Crystal record: Li2ZnI4 (Cmmm)

This crystal was derived from Na2CdBr4 (Cmmm; itself a constructed crystal) by replacing Br by I, then replacing Na by Li, then replacing Cd by Zn.

How was it computed?
Our DFT code relaxed the cell in r2SCAN, with our DFT code's soft PAW datasets, plane waves to 500 eV, Gaussian smearing of 0.02 eV. That geometry also served for the hybrid HSE06 (our DFT code). A copy was also relaxed with PBEsol (our DFT code).

Computing times, on virtual CPUs of a shared AMD EPYC server
Method | k-points | One run
r2SCAN (our DFT code) | 4×4×6 | 39 s on 1 CPU
PBEsol (our DFT code) | 4×4×6 | 28 s on 1 CPU
r2SCAN+D3(BJ) (our DFT code) | 4×4×6 | 21 s on 1 CPU
HSE06 (our DFT code) | 2×2×3 | 29 s on 1 CPU
HISS+SOC (our DFT code) | 2×2×3 | 95 s on 2 CPUs
HSE06+BSE (VASP) | 5×5×8 | not given
One run is the wall time to compute the 7-atom cell from scratch, at fixed geometry with those k-points, plus any analysis of its bands, orbitals and charges, which differs between methods. The time of a method with +BSE in its name includes its semilocal bands and screening, but not the run whose gap it borrows.

Spin-orbit coupling is left out of the properties listed below, though the crystal holds I. The formation energy's elemental references include the I2 molecule.

What does the calculation predict?
Property | r2SCAN | HSE06 | PBEsol
Band gap (eV) | 2.33 | 2.90 | 1.78
Formation energy (eV/atom) | −1.161 | n/a | −1.074
Volume per atom (Å³) | 30.12 | n/a | 28.47
Mean static permittivity | 16.4 | n/a | 13.3
Bulk modulus (GPa) | n/a | n/a | 19
Harmonic-mean electron mass (m_e) | 0.451 | n/a | 0.408

In r2SCAN the gap is indirect; the valence edge is mainly I p; the conduction edge is mainly Zn s and I p. The machine-learned potential PET-OMAD-S+D3(BJ) disagrees on the volume per atom, giving 26.09 Å³. Excitons were added by the Bethe-Salpeter equation (HSE06+BSE, in VASP), on r2SCAN bands moved rigidly to the gap of HSE06. In tests, such excitons' binding energies lay 10 to 90% above those of published calculations. The ions are held still. In a polar crystal their screening weakens the real binding, at times severalfold if it is well under 1 eV. The equation's k-mesh and limited bands can put its refractive index 5% off, or 10% near the absorption edge. HSE06's gap is often 1 to 3 eV too narrow in a wide-gap crystal, and about 1 eV in a thin film, which puts the excitons too low by as much, and an index up to 15% too high. In HSE06+BSE, the lowest direct exciton's binding energy is 0.44 eV and the mean refractive index at 589 nm is 2.35. The binding energy counts from the smallest direct gap, and that exciton is dark or weak.

What is known of its stability?
At 0 K, r2SCAN finds no imaginary vibration at the zone centre.

Where are the atoms?
The crystal is orthorhombic (Cmmm). Its primitive cell in POSCAR format:
Li2ZnI4
1.0
4.2604 -5.9622 0
4.2604 5.9622 0
0 0 4.1501
Li I Zn
2 4 1
Direct
0 0.5 0
0.5 0 0
0.2663 0.2663 0
0.7337 0.7337 0
0.7405 0.2595 0.5
0.2595 0.7405 0.5
0.5 0.5 0.5